Relaxed structures: PdGe on InAlP2(110)

The contact is strained to fit the semiconductor's face, in one or more orientations, and the learned potential PET-MAD chose the terminations. DFT then relaxed each cell, with the semiconductor's middle held.

A periodic cell with two interfaces (Al30Ge50In35P65Pd62), relaxed in r2SCAN:
242
Lattice="-8.0236 5.692 0 -4.0118 -11.384 0 1.4895 2.3199 42.0873" pbc="T T T"
In -6.018 -8.538 0
P -8.024 -6.986 0
P -4.012 -6.986 0
In -10.03 -2.846 0
In -6.018 -2.846 0
In -2.006 -2.846 0
P -8.024 -1.294 0
P -4.012 -1.294 0
In -6.018 2.846 0
P -8.024 4.398 0
Al -8.024 -5.692 2.006
Al -4.012 -5.692 2.006
P -10.03 -4.398 2.006
P -6.018 -4.398 2.006
P -2.006 -4.398 2.006
Al -8.024 0 2.006
Al -4.012 0 2.006
Al 0 0 2.006
P -6.018 1.294 2.006
P -2.006 1.294 2.006
In -6.018 -8.538 4.012
P -8.024 -6.986 4.012
P -4.012 -6.986 4.012
In -10.03 -2.846 4.012
In -6.018 -2.846 4.012
In -2.006 -2.846 4.012
P -8.024 -1.294 4.012
P -4.012 -1.294 4.012
In -6.018 2.846 4.012
P -8.024 4.398 4.012
Al -8.024 -5.692 6.018
Al -4.012 -5.692 6.018
P -10.03 -4.398 6.018
P -6.018 -4.398 6.018
P -2.006 -4.398 6.018
Al -8.024 0 6.018
Al -4.012 0 6.018
Al 0 0 6.018
P -6.018 1.294 6.018
P -2.006 1.294 6.018
In -6.023 -8.54 8.034
P -8.036 -7.017 7.96
P -4.006 -7 8.013
In -10.01 -2.817 8.018
P -7.988 -1.312 8.033
P -3.996 -1.312 8.034
In -6.049 2.885 7.967
P -8.061 4.398 7.995
In -5.994 -2.88 8.101
In -2.002 -2.895 8.072
Al -8.043 -5.742 9.933
Al 0.021 0.092 9.917
P -6.027 1.307 9.918
P -10.003 -4.364 10.013
Al -4.034 0.047 10.006
Al -3.979 -5.799 10.072
P -6.003 -4.53 10.076
P -1.954 -4.512 10.109
Al -7.937 -0.091 10.092
P -2.033 1.347 10.072
In -2.172 -2.516 11.781
In -6.168 2.779 11.931
P -8.125 4.639 11.947
P -8.139 -6.889 11.999
P -4.301 -1.251 11.952
In -5.996 -8.602 12.22
P -3.927 -7.026 12.157
P -7.967 -1.254 12.257
In -10.456 -3.607 12.424
Pd -8.704 0.97 12.439
In -6.24 -4.267 12.618
Pd -6.034 -1.776 13.52
Pd -0.547 0.653 13.664
Pd -8.701 -5.179 13.788
Pd -9.988 -1.284 13.767
Pd -3.454 -0.355 13.998
Pd -4.219 3.137 13.997
Pd -4.628 -5.867 14.08
Pd -2.669 -3.715 14.145
Pd -6.399 1.07 14.098
Pd -7.093 4.061 14.133
Ge -8.077 -2.846 14.724
Ge -8.761 0.67 14.941
Ge -2.423 1.688 14.932
Ge -6.946 -6.362 15.017
Ge -1.548 -1.707 14.982
Ge -10.678 -5.227 15.471
Ge -3.517 -7.457 15.706
Ge -4.513 -3.922 15.7
Ge -5.223 -0.55 15.665
Ge -5.898 2.745 15.84
Pd -4.529 -9.556 16.587
Pd -9.17 -1.336 16.635
Pd -8.331 -4.749 16.655
Pd -6.365 -2.543 16.652
Pd -2.789 -0.156 16.752
Pd -3.436 3.16 16.788
Pd -7.865 4.256 16.828
Pd -5.396 -6.024 16.861
Pd -1.933 -3.561 16.872
Pd -7.094 0.754 16.863
Ge -2.999 -5.605 17.84
Ge -10.206 -3.374 17.771
Ge -3.877 -2.21 17.808
Ge -5.385 4.634 17.821
Ge -4.63 1.204 17.891
Ge -6.637 -4.437 18.517
Ge -1.017 0.064 18.532
Ge -5.737 -7.935 18.564
Ge -7.48 -1.115 18.558
Ge -8.216 2.37 18.604
Pd -3.878 -9.359 19.6
Pd -4.724 -5.85 19.647
Pd -9.049 -4.89 19.589
Pd -2.663 -3.72 19.641
Pd -9.875 -1.496 19.573
Pd -3.449 -0.369 19.611
Pd -6.351 0.901 19.647
Pd -4.235 3.09 19.611
Pd -7.116 4.397 19.644
Pd -5.553 -2.462 19.653
Ge -7.15 -6.28 20.665
Ge -7.982 -2.863 20.695
Ge -1.528 -1.737 20.7
Ge -8.811 0.528 20.694
Ge -2.323 1.652 20.662
Ge -3.56 -7.435 21.393
Ge -4.377 -3.983 21.445
Ge -5.155 -0.597 21.439
Ge -5.957 2.781 21.389
Ge -6.736 6.227 21.441
Pd -3.479 3.194 22.429
Pd -5.452 -6.02 22.482
Pd -8.32 -4.746 22.454
Pd -1.925 -3.608 22.478
Pd -6.297 -2.566 22.529
Pd -9.154 -1.32 22.51
Pd -2.677 -0.216 22.479
Pd -7.09 0.774 22.493
Pd -0.621 1.935 22.481
Pd -7.831 4.17 22.488
Ge -4.629 1.177 23.49
Ge -5.342 4.586 23.498
Ge -3.017 -5.626 23.567
Ge -10.215 -3.322 23.554
Ge -3.812 -2.201 23.593
Ge -5.783 -7.897 24.241
Ge -6.622 -4.466 24.261
Ge -0.929 0.034 24.268
Ge -8.246 2.282 24.292
Ge -7.48 -1.059 24.354
Pd -7.046 4.255 25.237
Pd -4.773 -5.837 25.34
Pd -9.041 -4.883 25.312
Pd -3.421 -0.25 25.325
Pd -6.329 0.946 25.346
Pd -4.176 2.963 25.265
Pd -3.895 -9.284 25.351
Pd -2.632 -3.799 25.352
Pd -5.531 -2.481 25.387
Pd -9.942 -1.377 25.516
Ge -7.25 -6.361 26.33
Ge -1.592 -1.694 26.379
Ge -2.247 1.687 26.449
Ge -8.064 -2.849 26.462
Ge -8.797 0.58 26.608
Ge -6.721 6.106 27.026
Ge -5.095 -0.64 27.112
Ge -3.871 -7.368 27.199
Ge -5.786 2.717 27.204
Ge -4.286 -3.924 27.257
Pd -7.716 4.056 27.937
Pd -5.626 -5.875 28.099
Pd -3.452 3.177 28.111
Pd -8.254 -4.902 28.241
Pd -2.038 -3.393 28.164
Pd -9.981 -2.799 28.173
Pd -6.296 -2.641 28.209
Pd -2.709 -0.184 28.24
Pd -6.874 0.682 28.158
Pd -0.486 1.722 28.199
In -8.475 -1.018 29.603
In -5.418 4.469 29.664
P -6.495 -4.428 29.796
In -4.43 -1.51 29.812
P -3.59 1.48 29.784
P -6.506 6.983 29.916
In -0.76 -0.422 30.064
Pd -7.754 2.333 30.139
In -4.129 -6.1 30.207
P -2.071 -4.629 30.174
P -5.696 0.866 30.278
Al -2.695 2.371 31.905
P -4.559 -7.842 31.975
Al -6.531 -3.487 32.046
Al -10.48 -3.324 32.041
P -8.448 -2.083 31.984
P -4.584 3.8 32.039
P -0.518 -2.011 32.07
Al -2.404 -3.464 32.193
P -4.461 -2.308 32.177
Al -6.381 2.3 32.169
In -4.536 -6.281 34.025
In -8.486 -0.583 34.024
In -4.497 -0.539 34.025
P -2.546 1.085 33.977
P -2.484 -4.773 34.143
P -6.518 -4.705 34.084
In -0.514 -0.452 34.09
P -6.52 0.994 34.118
In -4.553 5.221 34.106
P -6.534 6.774 34.056
P -4.528 -7.77 36.07
Al -10.546 -3.372 36.07
Al -6.534 -3.372 36.07
Al -2.522 -3.372 36.07
P -8.54 -2.078 36.07
P -4.528 -2.078 36.07
P -0.516 -2.078 36.07
Al -6.534 2.32 36.07
Al -2.522 2.32 36.07
P -4.528 3.614 36.07
In -4.528 -6.218 38.076
P -6.534 -4.666 38.076
P -2.522 -4.666 38.076
In -8.54 -0.526 38.076
In -4.528 -0.526 38.076
In -0.516 -0.526 38.076
P -6.534 1.026 38.076
P -2.522 1.026 38.076
In -4.528 5.166 38.076
P -6.534 6.718 38.076
P -4.528 -7.77 40.081
Al -10.546 -3.372 40.081
Al -6.534 -3.372 40.081
Al -2.522 -3.372 40.081
P -8.54 -2.078 40.081
P -4.528 -2.078 40.081
P -0.516 -2.078 40.081
Al -6.534 2.32 40.081
Al -2.522 2.32 40.081
P -4.528 3.614 40.081

A periodic cell with two interfaces (Al18Ge23In21P39Pd29), relaxed in r2SCAN:
130
Lattice="0 5.692 0 -12.0354 0 0 -5.4527 -0.1404 38.471" pbc="T T T"
In -10.03 2.846 0
In -6.018 2.846 0
In -2.006 2.846 0
P -8.024 4.398 0
P -4.012 4.398 0
P 0 4.398 0
Al -12.035 0 2.006
Al -8.024 0 2.006
Al -4.012 0 2.006
P -10.03 1.294 2.006
P -6.018 1.294 2.006
P -2.006 1.294 2.006
In -10.03 2.846 4.012
In -6.018 2.846 4.012
In -2.006 2.846 4.012
P -12.035 4.398 4.012
P -8.024 4.398 4.012
P -4.012 4.398 4.012
Al -12.035 0 6.018
Al -8.024 0 6.018
Al -4.012 0 6.018
P -10.029 1.294 6.018
P -6.018 1.294 6.018
P -2.006 1.294 6.018
In -6.023 2.858 8.007
P -12.031 4.391 8.044
P -8.049 4.362 7.972
P -3.998 4.35 7.953
In -10.037 2.81 8.096
In -2 2.809 8.111
Al -8.066 -0.007 9.92
P -6.032 1.22 9.921
Al -4.039 5.607 9.937
Al -11.995 0.08 9.992
P -2.052 1.234 10.149
P -9.984 1.38 10.211
P -4.112 4.054 11.766
P -7.845 4.579 12.006
In -6.223 2.543 12.077
P -12.046 4.735 12.153
In -2.111 1.757 12.711
In -9.416 2.119 12.822
Pd -9.845 5.032 13.096
Pd -2.211 4.384 13.163
Pd -7.026 0.488 13.644
Pd -11.84 3.109 13.751
Ge -4.779 5.089 13.759
Pd -12.282 0.338 14.086
Pd -3.091 0.681 15.222
Ge -5.513 1.835 15.197
Pd -3.729 3.53 15.458
Ge -7.285 4.482 15.491
Pd -9.058 0.704 15.566
Pd -9.589 3.564 15.572
Ge -13.395 4.363 15.602
Ge -11.277 1.775 15.738
Pd -6.666 0.599 17.199
Ge -14.466 2.342 17.248
Ge -4.308 5.323 17.235
Pd -12.784 0.539 17.262
Ge -8.336 2.406 17.351
Pd -5.954 3.442 17.353
Ge -10.314 5.254 17.37
Pd -11.985 3.429 17.501
Pd -3.704 3.502 19.146
Pd -8.951 0.656 19.187
Pd -3.035 0.679 19.158
Ge -11.358 1.604 19.16
Ge -5.409 1.661 19.173
Pd -9.636 3.482 19.222
Ge -13.444 4.557 19.158
Ge -7.268 4.55 19.186
Pd -12.018 3.418 20.825
Pd -12.758 0.595 21.028
Ge -14.446 2.393 21.05
Pd -5.939 3.423 21.006
Ge -10.355 5.257 20.976
Pd -6.683 0.549 21.108
Ge -8.355 2.389 21.113
Ge -4.271 5.264 21.088
Ge -13.355 4.496 22.665
Pd -9.061 0.654 22.822
Ge -11.387 1.713 22.834
Pd -9.779 3.574 22.846
Ge -7.391 4.381 22.849
Ge -5.305 1.646 22.88
Pd -3.613 3.509 22.937
Pd -14.987 0.661 23.038
Pd -6.806 0.492 24.468
Pd -12.164 3.451 24.516
Pd -5.881 3.355 24.56
Pd -12.558 0.542 24.693
Ge -10.207 5.253 24.764
Ge -3.6 4.935 25.039
In -14.759 2.084 25.532
P -5.592 5.057 26.139
In -7.608 2.396 26.219
P -13.612 4.513 26.231
In -11.178 2.03 26.473
P -9.548 4.027 26.67
P -15.436 1.302 28.173
Al -5.417 0.014 28.415
Al -13.583 5.505 28.427
P -7.521 1.151 28.461
Al -9.446 5.428 28.609
P -11.488 0.944 28.658
In -15.487 2.663 30.358
P -13.52 4.245 30.445
P -5.419 4.297 30.381
In -11.51 2.715 30.469
In -7.409 2.711 30.451
P -9.452 4.164 30.559
P -15.482 1.154 32.453
P -11.47 1.154 32.453
P -7.459 1.154 32.453
Al -13.476 5.552 32.453
Al -9.464 5.552 32.453
Al -5.453 5.552 32.453
In -15.482 2.706 34.459
In -11.47 2.706 34.459
In -7.459 2.706 34.459
P -13.476 4.258 34.459
P -9.464 4.258 34.459
P -5.453 4.258 34.459
P -15.482 1.154 36.465
P -11.47 1.154 36.465
P -7.459 1.154 36.465
Al -13.476 5.552 36.465
Al -9.464 5.552 36.465
Al -5.453 5.552 36.465

A periodic cell with two interfaces (Al24Ge38In28P52Pd44), relaxed in r2SCAN:
186
Lattice="8.0236 0 0 0 11.384 0 1.0655 3.8344 40.7244" pbc="T T T"
In 2.006 2.846 0
In 6.018 2.846 0
P 0 4.398 0
P 4.012 4.398 0
In 2.006 8.538 0
In 6.018 8.538 0
P 0 10.09 0
P 4.012 10.09 0
P 2.006 1.294 2.006
P 6.018 1.294 2.006
Al 4.012 5.692 2.006
Al 8.024 5.692 2.006
P 2.006 6.986 2.006
P 6.018 6.986 2.006
Al 4.012 11.384 2.006
Al 8.024 11.384 2.006
In 2.006 2.846 4.012
In 6.018 2.846 4.012
P 4.012 4.398 4.012
P 8.024 4.398 4.012
In 2.006 8.538 4.012
In 6.018 8.538 4.012
P 4.012 10.09 4.012
P 8.024 10.09 4.012
P 2.006 1.294 6.018
P 6.018 1.294 6.018
Al 4.012 5.692 6.018
Al 8.024 5.692 6.018
P 2.006 6.986 6.018
P 6.018 6.986 6.018
Al 4.012 11.384 6.018
Al 8.024 11.384 6.018
In 2.014 2.838 8.03
In 6.014 2.852 8.021
P 4.01 4.385 7.985
P 8.028 4.373 8.017
In 1.989 8.549 8.049
In 5.996 8.535 8.031
P 7.995 10.081 7.991
P 4.002 10.104 8.064
Al 7.96 11.419 9.947
P 1.965 1.274 10.044
Al 8.005 5.614 10.046
Al 3.998 5.672 9.978
P 1.983 6.93 10.012
P 6.012 6.939 10.002
P 6.014 1.406 10.086
Al 4.048 11.432 10.063
P 3.861 4.426 11.946
P 8.122 10.095 11.885
In 1.952 2.77 12.121
In 6.321 8.292 12.114
In 5.881 2.949 12.205
In 1.827 8.104 12.238
P 4.611 10.36 12.194
P 7.934 4.701 12.28
Pd 2.369 10.833 12.464
Ge 5.869 11.837 13.595
Pd 7.97 6.676 13.864
Pd 3.955 8.793 13.943
Pd 8.014 3.044 14.041
Pd 8.088 11.071 14.05
Pd 3.687 1.445 14.053
Pd 3.885 5.061 14.21
Ge 5.536 6.865 14.327
Ge 2.327 6.986 14.802
Ge 2.402 10.808 14.938
Ge 2.316 3.2 15.09
Ge 8.187 8.86 15.517
Ge 8.163 4.971 15.738
Ge 8.206 12.745 15.838
Ge 5.06 8.886 16.304
Ge 5.045 12.688 16.277
Ge 5.014 5.054 16.478
Pd 6.68 10.755 16.546
Pd 6.706 6.952 16.604
Pd 2.604 8.861 16.561
Pd 6.638 3.19 16.677
Pd 2.554 5.186 16.652
Pd 2.619 12.658 16.742
Pd 4.33 7.033 18.142
Pd 8.237 8.886 18.141
Pd 4.322 10.749 18.124
Pd 4.293 3.179 18.212
Pd 8.257 5.125 18.248
Ge 1.883 7.042 18.333
Pd 8.258 12.668 18.301
Ge 1.859 3.219 18.364
Ge 1.88 10.74 18.355
Ge 6.694 7.027 19.14
Ge 6.694 10.765 19.079
Ge 6.702 3.2 19.168
Ge 4.547 5.107 19.844
Ge 4.542 12.642 19.846
Ge 4.57 8.896 19.878
Ge 1.315 8.877 20.602
Pd 2.974 3.196 20.745
Ge 1.334 5.108 20.652
Pd 2.989 7.01 20.718
Pd 2.975 10.755 20.732
Ge 1.336 12.654 20.69
Pd 6.929 5.116 20.828
Pd 6.924 12.654 20.845
Pd 6.925 8.901 20.866
Pd 0.626 3.185 22.333
Pd 4.588 5.114 22.336
Pd 4.526 12.671 22.343
Pd 0.613 7.011 22.374
Pd 4.568 8.913 22.413
Pd 0.586 10.749 22.383
Ge 6.166 3.18 22.541
Ge 6.208 6.984 22.671
Ge 6.17 10.843 22.7
Ge 3.065 3.313 23.232
Ge 3.04 6.9 23.236
Ge 3.012 10.807 23.301
Ge 0.862 5.054 24.054
Ge 0.713 8.921 24.11
Ge 0.819 12.608 24.104
Pd 7.255 3.023 24.745
Pd 3.174 8.737 24.893
Ge 5.69 8.797 24.874
Pd 3.207 12.875 24.883
Pd 3.358 5.071 25.013
Pd 7.316 6.924 25.027
Pd 7.172 10.897 25.054
Ge 5.533 12.642 25.632
Ge 5.932 4.874 25.787
Ge 2.025 6.934 26.313
Ge 2.752 10.753 26.286
Pd 8.547 4.91 26.6
Pd 4.814 7.011 26.624
Pd 0.847 9.225 26.625
Ge 2.748 3.213 26.731
Pd 1.128 12.528 26.771
Pd 5.057 10.083 26.935
Pd 6.795 2.618 27.366
Pd 4.516 4.502 27.776
In 7.257 11.154 28.042
P 0.898 3.136 28.243
In 7.101 6.554 28.408
In 3.508 11.837 28.605
P 5.215 8.432 28.654
P 0.998 8.237 28.789
P 5.013 13.854 28.808
In 3.166 6.891 28.893
Al 1.042 3.878 30.581
P 7.046 5.145 30.602
P 7.092 10.84 30.628
Al 5.092 3.798 30.747
P 3.089 5.112 30.68
Al 1.015 9.495 30.783
Al 5.128 9.488 30.786
P 3.065 10.722 30.796
P 1.071 13.963 32.628
In 7.089 6.626 32.662
In 3.063 6.67 32.707
P 5.095 8.178 32.746
In 3.064 12.394 32.701
In 7.11 12.384 32.659
P 5.087 13.906 32.744
P 1.049 8.189 32.751
Al 1.065 3.834 34.707
Al 5.077 3.834 34.707
P 3.071 5.128 34.707
P 7.083 5.128 34.707
Al 1.065 9.526 34.707
Al 5.077 9.526 34.707
P 3.071 10.82 34.707
P 7.083 10.82 34.707
In 3.071 6.68 36.713
In 7.083 6.68 36.713
P 1.065 8.232 36.713
P 5.077 8.232 36.713
In 3.071 12.372 36.713
In 7.083 12.372 36.713
P 1.065 13.924 36.713
P 5.077 13.924 36.713
Al 1.065 3.834 38.719
Al 5.077 3.834 38.719
P 3.071 5.128 38.719
P 7.083 5.128 38.719
Al 1.065 9.526 38.719
Al 5.077 9.526 38.719
P 3.071 10.82 38.719
P 7.083 10.82 38.719

A periodic cell with two interfaces (Al24Ge32In28P53Pd38), relaxed in r2SCAN:
175
Lattice="4.0118 5.692 0 -12.0354 5.692 0 -3.7283 -1.2346 38.8257" pbc="T T T"
In -6.018 2.846 0
In -2.006 2.846 0
In 2.006 2.846 0
P -8.024 4.398 0
P -4.012 4.398 0
P 0 4.398 0
In -6.018 8.538 0
P -8.024 10.09 0
P -2.006 1.294 2.006
Al -12.035 5.692 2.006
Al -8.024 5.692 2.006
Al -4.012 5.692 2.006
Al 0 5.692 2.006
P -10.029 6.986 2.006
P -6.018 6.986 2.006
P -2.006 6.986 2.006
In -6.018 2.846 4.012
In -2.006 2.846 4.012
P -8.024 4.398 4.012
P -4.012 4.398 4.012
P 0 4.398 4.012
In -10.03 8.538 4.012
In -6.018 8.538 4.012
P -8.024 10.09 4.012
P -2.006 1.294 6.018
Al -12.035 5.692 6.018
Al -8.024 5.692 6.018
Al -4.012 5.692 6.018
Al 0 5.692 6.018
P -10.029 6.986 6.018
P -6.018 6.986 6.018
P -2.006 6.986 6.018
P -0.001 4.313 7.938
In -6.051 2.87 7.991
P -3.999 4.33 7.964
P -8.017 4.456 8.031
In -6.005 8.591 8.021
In -2.013 2.767 8.099
In -10.013 8.493 8.062
P -8.045 10.104 8.099
Al -0.04 5.665 9.849
P -2.047 6.917 9.896
Al -4.038 5.58 9.957
Al -7.901 5.751 10.035
P -5.908 7.048 10.008
P -10.05 6.92 10.122
P -2.085 1.271 10.173
Al -12.13 5.625 10.199
P -0.301 4.276 11.724
In -5.934 2.581 12.033
P -4.076 4.434 12.061
P -7.568 4.635 12.09
In -10.393 8.315 12.221
In -5.267 7.974 12.349
In -2.188 2.616 12.428
Pd -9.826 4.824 12.423
P -12.151 4.794 12.489
P -0.653 5.856 13.167
Pd -5.893 5.63 13.448
Pd -3.158 6.304 13.62
Pd -11.222 6.446 14.138
Pd -9.014 9.055 14.274
Ge -7.312 7.284 14.74
Ge -9.442 4.715 14.831
Pd -1.527 2.221 15.044
Ge -1.682 4.735 15.09
Pd 0.76 5.411 15.142
Ge -6.47 2.376 15.337
Ge -3.934 2.174 15.455
Pd -4.988 7.88 15.545
Ge -4.592 5.182 15.559
Ge -11.119 8.501 15.583
Ge -12.938 5.528 15.729
Pd -7.155 4.79 15.788
Pd -9.243 6.901 16.312
Pd -7.226 9.543 16.403
Pd -1.123 6.37 17.106
Pd -2.965 3.811 17.156
Ge -1.222 2.084 17.672
Ge 0.811 4.93 17.67
Pd -7.18 2.69 17.832
Pd -5.205 5.527 17.918
Ge -5.665 8.197 17.957
Ge -7.729 5.415 18.064
Ge -10.427 5.553 18.174
Ge -8.446 8.388 18.245
Pd -12.92 5.338 18.447
Pd -10.945 8.172 18.407
Ge -4.898 3.04 18.613
Ge -2.924 5.968 18.728
Pd -3.149 1.429 19.242
Pd -1.088 4.332 19.27
Pd -6.891 7.03 19.837
Pd -8.907 4.124 19.86
Ge -5.097 5.344 20.527
Ge -7.17 2.543 20.558
Pd -11.052 5.928 20.598
Pd -9.01 8.842 20.622
Ge -1.54 0.033 20.817
Ge -11.526 8.581 20.783
Ge -2.322 3.046 21.023
Ge -0.282 5.913 21.151
Pd -4.853 2.825 21.288
Pd -2.757 5.696 21.318
Ge -8.766 6.376 21.441
Ge -10.707 3.472 21.494
Pd -6.95 4.822 22.009
Pd -4.994 7.399 22.045
Pd -0.71 1.633 22.55
Pd 1.262 4.468 22.639
Pd -3.045 3.316 23.372
Ge -10.957 5.77 23.378
Ge -8.898 8.639 23.372
Pd -4.953 0.842 23.604
Ge -5.672 3.27 23.659
Ge -3.37 6.025 23.666
Pd -10.454 3.324 24.039
Ge -0.78 3.85 24.063
Pd -8.626 6.17 24.099
Ge -6.107 6.344 24.098
Ge -2.495 0.934 24.174
Ge -8.007 3.769 24.631
Pd -10.942 7.934 24.646
Pd -12.786 4.987 24.886
Pd -4.521 4.732 25.33
Pd 0.441 5.005 25.731
Pd -7.012 5.345 26.413
In -5.481 1.25 26.485
P -11.815 3.568 26.653
In -9.345 7.173 26.688
In -1.71 1.53 26.82
In -5.824 7.704 26.798
P -7.512 2.929 26.923
P -3.728 3.12 26.861
P -11.624 8.624 26.954
P -5.77 5.733 28.685
P -1.724 5.671 28.735
Al -3.749 4.412 28.802
Al 0.291 4.394 28.815
Al -11.755 4.555 28.798
P -9.681 5.736 28.784
Al -7.72 4.384 28.876
P -13.796 5.75 28.876
In -5.722 1.552 30.74
In -1.743 1.642 30.832
P -7.734 3.095 30.848
P -11.745 3.191 30.775
P -3.762 3.166 30.83
In -9.727 7.309 30.789
In -5.772 7.283 30.757
P -11.745 8.832 30.837
Al -11.752 4.457 32.808
Al -7.74 4.457 32.808
Al -3.728 4.457 32.808
Al 0.283 4.457 32.808
P -13.758 5.751 32.808
P -9.746 5.751 32.808
P -5.734 5.751 32.808
P -1.722 5.751 32.808
In -5.734 1.611 34.814
In -1.722 1.611 34.814
P -11.752 3.163 34.814
P -7.74 3.163 34.814
P -3.728 3.163 34.814
In -9.746 7.303 34.814
In -5.734 7.303 34.814
P -11.752 8.855 34.814
P -5.734 0.059 36.82
Al -11.752 4.457 36.82
Al -7.74 4.457 36.82
Al -3.728 4.457 36.82
Al 0.284 4.457 36.82
P -13.758 5.751 36.82
P -9.746 5.751 36.82
P -5.734 5.751 36.82
